Relaxed structures: In0.1875Al0.75Ga0.0625As0.375P0.625/In0.5Ga0.5As0.8125P0.1875 on GaAs(001)

Each layer is strained to the substrate's lattice, and an alloy is one quasirandom cell.

Bulk In0.1875Al0.75Ga0.0625As0.375P0.625, strained in its (001) plane (12 Al, 6 As, 1 Ga, 3 In and 10 P atoms), relaxed in r2SCAN+rVV10:
32
Lattice="7.9917 0 0 0 7.9917 0 0 0 11.141" pbc="T T T"
Al 7.981 0.031 0.635
Al 7.985 3.963 0.63
Al 4.015 0.085 0.684
Al 4.019 3.917 0.681
P 6.012 0.113 1.979
P 6.007 3.886 1.958
As 1.986 0.027 2.084
As 2.001 3.974 2.062
Al 6.027 2.013 3.419
In 5.973 5.985 3.389
Al 1.96 2.014 3.504
Al 2.015 5.984 3.466
P 7.979 2.099 4.788
As 3.999 2.004 4.867
As 0.075 5.896 4.904
As 3.918 5.996 4.99
In 0.021 0.079 6.303
Al 0.017 3.913 6.306
Ga 3.968 0.042 6.353
Al 3.973 3.959 6.353
P 6.004 3.876 7.603
P 5.907 0.108 7.688
P 1.982 3.966 7.708
P 2.076 0.017 7.793
In 6.021 5.972 9.032
Al 2.01 2.008 9.092
Al 5.98 2.011 9.072
Al 1.97 5.975 9.059
P -0.001 1.995 10.396
P 3.997 2.011 10.418
P 0.085 5.994 10.505
As 3.913 5.986 10.537

A superlattice of the two layers (19 Al, 30 As, 13 Ga, 16 In and 18 P atoms), relaxed in r2SCAN:
96
Lattice="7.9917 0 0 0 7.9917 0 0 0 34.7065" pbc="T T T"
Al 7.926 4.049 0.616
Al 7.936 7.955 0.636
Al 4.039 0.022 0.683
Al 4.052 3.993 0.659
P 6.003 0.104 2.013
P 5.994 3.908 1.988
As 1.993 4.033 1.997
As 1.978 7.973 2.043
Al 1.957 2.026 3.417
Al 6.022 2.02 3.42
In 5.965 5.991 3.427
Al 2.012 5.985 3.473
As 3.975 2.009 4.833
P 0.006 2.107 4.752
As 0.081 5.898 4.912
As 3.904 5.999 5.002
In 0.028 0.094 6.284
Ga 3.958 0.056 6.341
Al 0.024 3.908 6.291
Al 3.965 3.953 6.338
P 6.004 3.872 7.58
P 5.908 0.115 7.667
P 1.982 3.965 7.694
P 2.074 0.022 7.783
Al 1.972 5.975 9.041
In 6.019 5.971 9.014
Al 2.011 2.011 9.073
Al 5.982 2.014 9.053
P 0.004 1.998 10.368
P 3.996 2.014 10.392
P 0.092 5.99 10.487
As 3.909 5.982 10.524
Al 0 0.038 11.744
Al 4.012 0.093 11.797
Al 4.013 3.907 11.809
Al 0.007 3.955 11.752
P 6.018 0.123 13.066
P 6.015 3.875 13.057
As 1.988 0.047 13.207
As 2.002 3.947 13.211
Al 6.041 2.008 14.52
In 5.984 5.988 14.451
Al 2.014 5.993 14.559
Al 1.963 1.998 14.69
P 7.942 2.062 15.948
As 4.057 1.976 16.009
As 0.068 5.923 15.979
As 3.938 6.007 16.039
Ga 7.968 3.947 17.378
Ga 4.014 3.995 17.413
In 7.936 0.036 17.482
Ga 4.061 7.98 17.478
As 1.985 3.974 18.761
As 6 4.069 18.84
As 2.108 0.019 18.901
P 5.889 7.897 18.97
In 5.939 1.988 20.405
In 1.978 5.949 20.444
Ga 5.999 5.99 20.375
In 2.057 2.045 20.475
P 7.858 5.991 21.827
As 4.113 5.891 21.94
As 7.974 1.98 21.979
As 4.021 2.095 22.144
Ga 4.049 4.061 23.548
In 7.941 4.07 23.478
In 7.936 7.897 23.494
In 4.031 7.924 23.56
As 2.083 4.116 24.975
As 5.911 4.013 25.106
As 1.968 7.861 25.102
As 6.007 7.977 25.228
In 2.038 2.027 26.53
Ga 5.964 2.036 26.552
Ga 1.989 5.95 26.573
Ga 6.01 5.955 26.58
P 7.991 5.885 27.877
As 7.895 2.106 27.998
As 4.008 5.992 27.996
As 4.105 1.988 28.128
Ga 7.957 4.087 29.393
In 7.93 7.909 29.397
Ga 4.034 4.044 29.463
Ga 4.081 7.931 29.499
As 1.977 4.048 30.776
As 2.074 7.959 30.849
As 6.017 4.133 30.895
P 5.938 7.858 30.959
In 5.996 1.973 32.346
In 1.992 2.027 32.378
In 1.967 5.986 32.509
Ga 6.014 6.028 32.454
As 4.001 2.004 33.991
As 7.982 1.999 34
As 4.109 6.004 33.988
P 7.865 6.011 33.958
